Relaxed surfaces of Sc3AuN (Pm-3m)

Miller indices refer to the conventional cell with roughly a = 4.4 Å. A slab's termination, or an adsorbate's site, needn't be the most stable one. Unless it was free, the lattice is the bulk crystal's, which may come from another functional.

A (100) slab (3 Au, 3 N and 9 Sc atoms, net moment 1.6 μB), relaxed in r2SCAN with the first 5 atoms held:
15
Lattice="4.3826 0 0 0 4.3826 0 0 0 25.8565" pbc="T T F"
Sc 2.191 0 11.833
Sc 0 2.191 11.833
N 2.191 2.191 11.833
Au 0 0 14.024
Sc 2.191 2.191 14.024
Sc 2.191 0 7.533
Sc 0 2.191 7.533
N 2.191 2.191 7.474
Au 0 0 9.572
Sc 2.191 2.191 9.658
Sc 2.191 0 16.153
Sc 0 2.191 16.153
N 2.191 2.191 16.244
Au 0 0 18.043
Sc 2.191 2.191 18.362

A (110) slab (4 Au, 4 N and 12 Sc atoms, net moment 1.5 μB), relaxed in r2SCAN with the first 8 atoms held:
20
Lattice="4.3826 0 0 0 6.198 0 0 0 27.2959" pbc="T T F"
Au 0 0 12.098
Sc 0 3.099 12.098
N 2.191 3.099 12.098
Sc 2.191 1.549 13.648
Sc 2.191 4.648 13.648
Sc 0 0 15.197
N 2.191 0 15.197
Au 0 3.099 15.197
Sc 2.191 1.961 7.901
N 2.191 0.118 8.95
Sc 0 6.078 8.933
Au 0 2.93 9.22
Sc 2.191 4.454 10.308
Sc 2.191 1.302 10.747
Sc 2.191 4.401 16.549
Sc 2.191 1.355 16.988
Au 0 6.029 18.076
N 2.191 3.217 18.346
Sc 0 2.979 18.363
Sc 2.191 5.06 19.395

A (210) slab (6 Au, 6 N and 18 Sc atoms, net moment 1 μB), relaxed in r2SCAN with the first 10 atoms held:
30
Lattice="4.3826 0 0 0 9.7998 0 0 0 25.6798" pbc="T T F"
Sc 2.191 0 11.37
Sc 0 4.9 11.37
N 2.191 4.9 11.37
Sc 2.191 2.94 12.35
Au 0 7.84 12.35
Sc 0 0.98 13.33
N 2.191 0.98 13.33
Sc 2.191 5.88 13.33
Au 0 3.92 14.31
Sc 2.191 8.82 14.31
Sc 0 3.199 7.476
N 2.191 2.908 7.562
Sc 2.191 7.31 7.684
Sc 2.191 1.096 8.509
Au 0 5.938 8.682
Sc 2.191 4.116 9.282
N 2.191 8.775 9.309
Sc 0 8.787 9.464
Au 0 1.889 10.311
Sc 2.191 6.939 10.59
Sc 2.191 2.053 15.192
Sc 0 6.87 15.156
N 2.191 6.872 15.304
Sc 2.191 4.868 16.244
Au 0 9.761 16.455
N 2.191 2.849 17.215
Sc 0 2.998 17.164
Sc 2.191 7.769 17.199
Au 0 5.952 17.815
Sc 2.191 0.956 17.934

A (310) slab (8 Au, 8 N and 24 Sc atoms, net moment 1.7 μB), relaxed in r2SCAN with the first 15 atoms held:
40
Lattice="4.3826 0 0 0 13.8591 0 0 0 25.2943" pbc="T T F"
Au 0 1.386 10.915
Sc 0 8.315 10.915
N 2.191 8.315 10.915
Sc 2.191 6.237 11.608
Sc 2.191 13.166 11.608
Sc 0 4.158 12.301
N 2.191 4.158 12.301
Au 0 11.087 12.301
Sc 2.191 2.079 12.994
Sc 2.191 9.008 12.994
Sc 0 0 13.687
N 2.191 0 13.687
Au 0 6.93 13.687
Sc 2.191 4.851 14.38
Sc 2.191 11.78 14.38
Sc 2.191 11.432 7.594
Sc 2.191 4.862 7.827
N 2.191 2.819 8.185
Sc 0 2.745 8.312
Au 0 9.904 8.525
Sc 2.191 0.697 8.801
Sc 2.191 7.871 8.833
Au 0 5.56 9.424
N 2.191 12.486 9.445
Sc 0 12.528 9.584
Sc 2.191 3.32 10.327
Sc 2.191 10.463 10.413
Sc 0 9.71 14.958
N 2.191 9.709 15.11
Au 0 2.792 15.153
Sc 2.191 7.606 15.798
Sc 2.191 0.53 15.858
Au 0 12.397 16.212
N 2.191 5.506 16.415
Sc 0 5.582 16.43
Sc 2.191 3.35 16.978
Sc 2.191 10.604 17.078
Au 0 8.584 17.472
N 2.191 1.439 17.738
Sc 0 1.13 17.769
